Relaxed structures from a DFT study of AlCl4 adsorbed on Al/Sc-terminated Al3Sc(111)

They can include metastable forms and reference structures, such as a clean host or a free molecule. Learned potentials proposed many of the starting structures, and made any amorphous part.

A slab (Al49Cl4Sc16), relaxed in rev-vdW-DF2 with the first 32 atoms held:
69
Lattice="11.5808 0 0 -5.7904 10.0292 0 0 0 25" pbc="T T F"
Sc 0 0 6
Al 2.895 0 6
Sc 5.79 0 6
Al 8.686 0 6
Al -1.448 2.507 6
Al 1.448 2.507 6
Al 4.343 2.507 6
Al 7.238 2.507 6
Sc -2.895 5.015 6
Al 0 5.015 6
Sc 2.895 5.015 6
Al 5.79 5.015 6
Al -4.343 7.522 6
Al -1.448 7.522 6
Al 1.448 7.522 6
Al 4.343 7.522 6
Al 1.448 0.836 8.364
Al 4.343 0.836 8.364
Al 7.238 0.836 8.364
Al 10.133 0.836 8.364
Sc 0 3.343 8.364
Al 2.895 3.343 8.364
Sc 5.79 3.343 8.364
Al 8.686 3.343 8.364
Al -1.448 5.85 8.364
Al 1.448 5.85 8.364
Al 4.343 5.85 8.364
Al 7.238 5.85 8.364
Sc -2.895 8.358 8.364
Al 0 8.358 8.364
Sc 2.895 8.358 8.364
Al 5.79 8.358 8.364
Al 5.812 1.671 10.747
Sc 8.683 1.675 10.705
Al 4.349 4.204 10.745
Sc -0.004 6.687 10.706
Sc 5.79 6.687 10.709
Al -4.361 9.176 10.745
Al -1.437 9.175 10.748
Al -0.024 1.678 10.754
Sc 2.893 1.673 10.771
Al -1.41 4.158 10.775
Al 1.43 4.197 10.754
Al 7.196 4.157 10.779
Al -2.897 6.734 10.78
Al 2.893 6.715 10.816
Al 1.466 9.183 10.811
Al 4.317 9.181 10.816
Al 1.317 2.583 13.025
Al 4.478 2.589 13.007
Al -2.898 9.872 13.008
Sc -2.892 5.013 13.051
Sc 0.037 0.02 13.195
Sc 5.753 0.022 13.204
Al -1.46 2.541 13.244
Al -0.035 5.008 13.245
Sc 2.897 4.973 13.197
Al 5.819 5.008 13.24
Al -4.323 7.501 13.241
Al 7.26 2.533 13.252
Al -1.458 7.491 13.253
Al 1.46 7.534 13.261
Al 4.33 7.53 13.273
Al 2.891 10.013 13.261
Cl 1.129 0.617 15.815
Cl 4.737 0.622 15.801
Cl 2.937 3.75 15.814
Al 2.932 1.664 16.539
Cl 2.947 1.656 18.632

A slab (Al49Cl4Sc16), relaxed in rev-vdW-DF2 with the first 32 atoms held:
69
Lattice="11.5808 0 0 -5.7904 10.0292 0 0 0 25" pbc="T T F"
Sc 0 0 6
Al 2.895 0 6
Sc 5.79 0 6
Al 8.686 0 6
Al -1.448 2.507 6
Al 1.448 2.507 6
Al 4.343 2.507 6
Al 7.238 2.507 6
Sc -2.895 5.015 6
Al 0 5.015 6
Sc 2.895 5.015 6
Al 5.79 5.015 6
Al -4.343 7.522 6
Al -1.448 7.522 6
Al 1.448 7.522 6
Al 4.343 7.522 6
Al 1.448 0.836 8.364
Al 4.343 0.836 8.364
Al 7.238 0.836 8.364
Al 10.133 0.836 8.364
Sc 0 3.343 8.364
Al 2.895 3.343 8.364
Sc 5.79 3.343 8.364
Al 8.686 3.343 8.364
Al -1.448 5.85 8.364
Al 1.448 5.85 8.364
Al 4.343 5.85 8.364
Al 7.238 5.85 8.364
Sc -2.895 8.358 8.364
Al 0 8.358 8.364
Sc 2.895 8.358 8.364
Al 5.79 8.358 8.364
Sc 2.889 1.674 10.714
Sc 0.002 6.691 10.717
Al -0.006 1.711 10.77
Al 5.781 1.708 10.762
Sc 8.672 1.679 10.754
Al -1.437 4.177 10.773
Al 1.413 4.162 10.762
Al 4.358 4.16 10.753
Al 7.232 4.176 10.771
Al -2.894 6.708 10.779
Al 2.894 6.723 10.761
Sc 5.784 6.673 10.765
Al -4.32 9.178 10.764
Al -1.482 9.178 10.764
Al 1.472 9.182 10.759
Al 4.309 9.178 10.769
Sc 5.796 0.007 13.046
Sc 2.9 5.021 13.043
Sc 0.005 0.007 13.063
Al -1.384 2.521 13.197
Al 4.36 2.525 13.192
Sc -2.866 5.034 13.187
Al 0.045 4.982 13.181
Al -4.303 7.585 13.195
Al -1.443 7.584 13.196
Al 4.305 7.554 13.235
Al -2.892 10.017 13.247
Al 2.891 9.988 13.229
Al 1.444 2.521 13.261
Al 7.203 2.532 13.284
Al 5.791 4.962 13.286
Al 1.468 7.546 13.252
Cl -2.661 5.163 15.799
Cl 5.44 5.225 16.022
Cl 7.21 2.133 16.124
Al 7.203 4.195 16.811
Cl 7.378 4.391 18.891

A slab (Al49Cl4Sc16), relaxed in rev-vdW-DF2 with the first 32 atoms held:
69
Lattice="11.5808 0 0 -5.7904 10.0292 0 0 0 25" pbc="T T F"
Sc 0 0 6
Al 2.895 0 6
Sc 5.79 0 6
Al 8.686 0 6
Al -1.448 2.507 6
Al 1.448 2.507 6
Al 4.343 2.507 6
Al 7.238 2.507 6
Sc -2.895 5.015 6
Al 0 5.015 6
Sc 2.895 5.015 6
Al 5.79 5.015 6
Al -4.343 7.522 6
Al -1.448 7.522 6
Al 1.448 7.522 6
Al 4.343 7.522 6
Al 1.448 0.836 8.364
Al 4.343 0.836 8.364
Al 7.238 0.836 8.364
Al 10.133 0.836 8.364
Sc 0 3.343 8.364
Al 2.895 3.343 8.364
Sc 5.79 3.343 8.364
Al 8.686 3.343 8.364
Al -1.448 5.85 8.364
Al 1.448 5.85 8.364
Al 4.343 5.85 8.364
Al 7.238 5.85 8.364
Sc -2.895 8.358 8.364
Al 0 8.358 8.364
Sc 2.895 8.358 8.364
Al 5.79 8.358 8.364
Sc 8.683 1.676 10.703
Sc -0.004 6.689 10.72
Sc 5.787 6.688 10.723
Al -0.005 1.706 10.762
Sc 2.897 1.676 10.796
Al 5.794 1.701 10.756
Al -1.421 4.163 10.766
Al 1.434 4.175 10.781
Al 4.34 4.186 10.77
Al 7.202 4.163 10.77
Al -2.899 6.726 10.773
Al 2.892 6.714 10.779
Al -4.324 9.181 10.756
Al -1.475 9.178 10.755
Al 1.473 9.182 10.757
Al 4.307 9.178 10.765
Sc 11.579 -0.001 13.055
Sc 8.681 5.014 13.056
Sc -0.007 10.028 13.052
Al -1.444 2.52 13.212
Al 7.235 2.51 13.213
Al -0.042 4.977 13.19
Sc 2.887 5.038 13.197
Al 5.806 4.976 13.184
Al 1.463 7.586 13.193
Al 4.325 7.578 13.211
Al -2.908 9.935 13.189
Al 2.887 10.018 13.242
Al 1.381 2.542 13.27
Al 4.395 2.555 13.279
Al -4.334 7.53 13.255
Al -1.459 7.519 13.268
Cl 2.891 5.116 15.828
Cl 4.592 2.045 15.957
Cl 1.101 2.092 16.14
Al 2.883 3.126 16.807
Cl 3.036 3.357 18.884

A slab (Al49Cl4Sc16), relaxed in rev-vdW-DF2 with the first 32 atoms held:
69
Lattice="11.5808 0 0 -5.7904 10.0292 0 0 0 25" pbc="T T F"
Sc 0 0 6
Al 2.895 0 6
Sc 5.79 0 6
Al 8.686 0 6
Al -1.448 2.507 6
Al 1.448 2.507 6
Al 4.343 2.507 6
Al 7.238 2.507 6
Sc -2.895 5.015 6
Al 0 5.015 6
Sc 2.895 5.015 6
Al 5.79 5.015 6
Al -4.343 7.522 6
Al -1.448 7.522 6
Al 1.448 7.522 6
Al 4.343 7.522 6
Al 1.448 0.836 8.364
Al 4.343 0.836 8.364
Al 7.238 0.836 8.364
Al 10.133 0.836 8.364
Sc 0 3.343 8.364
Al 2.895 3.343 8.364
Sc 5.79 3.343 8.364
Al 8.686 3.343 8.364
Al -1.448 5.85 8.364
Al 1.448 5.85 8.364
Al 4.343 5.85 8.364
Al 7.238 5.85 8.364
Sc -2.895 8.358 8.364
Al 0 8.358 8.364
Sc 2.895 8.358 8.364
Al 5.79 8.358 8.364
Sc 8.682 1.673 10.719
Sc -0.002 6.689 10.719
Sc 5.787 6.688 10.708
Al -0.005 1.706 10.76
Sc 2.893 1.674 10.8
Al 5.791 1.681 10.776
Al -1.42 4.163 10.768
Al 1.415 4.167 10.76
Al 4.361 4.174 10.752
Al 7.204 4.162 10.77
Al -2.898 6.725 10.77
Al 2.893 6.727 10.764
Al -4.329 9.181 10.752
Al -1.455 9.189 10.777
Al 1.461 9.186 10.771
Al 4.307 9.176 10.764
Sc -0.003 0.004 13.052
Sc -2.897 5.016 13.056
Sc 2.89 5.016 13.052
Al 1.366 2.554 13.203
Al 7.228 2.55 13.197
Al 5.784 5.003 13.204
Al -4.335 7.534 13.205
Al -1.489 7.51 13.198
Al 1.504 7.517 13.194
Sc 0.018 10.019 13.195
Al 2.928 9.983 13.194
Al -1.444 2.527 13.255
Al 4.409 2.548 13.274
Al -0.015 5.002 13.255
Al 4.336 7.526 13.259
Al -2.897 9.952 13.273
Cl 0.093 9.98 15.829
Cl 4.116 2.987 16.024
Cl -3.42 9.991 16.036
Al 4.157 0.948 16.796
Cl 4.347 0.851 18.881

A slab (Al49Cl4Sc16), relaxed in rev-vdW-DF2 with the first 32 atoms held:
69
Lattice="11.5808 0 0 -5.7904 10.0292 0 0 0 25" pbc="T T F"
Sc 0 0 6
Al 2.895 0 6
Sc 5.79 0 6
Al 8.686 0 6
Al -1.448 2.507 6
Al 1.448 2.507 6
Al 4.343 2.507 6
Al 7.238 2.507 6
Sc -2.895 5.015 6
Al 0 5.015 6
Sc 2.895 5.015 6
Al 5.79 5.015 6
Al -4.343 7.522 6
Al -1.448 7.522 6
Al 1.448 7.522 6
Al 4.343 7.522 6
Al 1.448 0.836 8.364
Al 4.343 0.836 8.364
Al 7.238 0.836 8.364
Al 10.133 0.836 8.364
Sc 0 3.343 8.364
Al 2.895 3.343 8.364
Sc 5.79 3.343 8.364
Al 8.686 3.343 8.364
Al -1.448 5.85 8.364
Al 1.448 5.85 8.364
Al 4.343 5.85 8.364
Al 7.238 5.85 8.364
Sc -2.895 8.358 8.364
Al 0 8.358 8.364
Sc 2.895 8.358 8.364
Al 5.79 8.358 8.364
Sc 2.892 1.69 10.725
Sc 8.687 1.655 10.692
Al 1.404 4.162 10.747
Al 4.331 4.167 10.722
Sc 0.017 6.686 10.738
Al 2.907 6.708 10.746
Al -4.334 9.21 10.734
Al -0.007 1.723 10.767
Al 5.786 1.668 10.779
Al -1.454 4.173 10.78
Al 7.204 4.152 10.81
Al -2.898 6.692 10.761
Sc 5.797 6.676 10.753
Al -1.475 9.179 10.816
Al 1.455 9.185 10.77
Al 4.303 9.163 10.775
Sc 11.564 0.025 13.049
Sc 2.851 5.018 13.037
Al 7.226 2.474 13.107
Al -4.316 7.669 13.1
Al 2.834 0.024 13.21
Sc 5.775 0 13.236
Al -1.454 2.521 13.242
Al 4.351 2.581 13.195
Al -0.047 4.969 13.185
Al 5.664 4.981 13.229
Sc 8.641 5.02 13.19
Al -1.464 7.523 13.158
Al 4.326 7.521 13.236
Al 1.504 7.552 13.214
Al 2.911 9.985 13.184
Al 1.403 2.533 13.272
Cl 7.086 5.454 15.119
Al -0.554 8.054 15.589
Cl 5.873 0.164 15.82
Cl 1.228 6.846 16.035
Cl -2.136 7.69 16.96
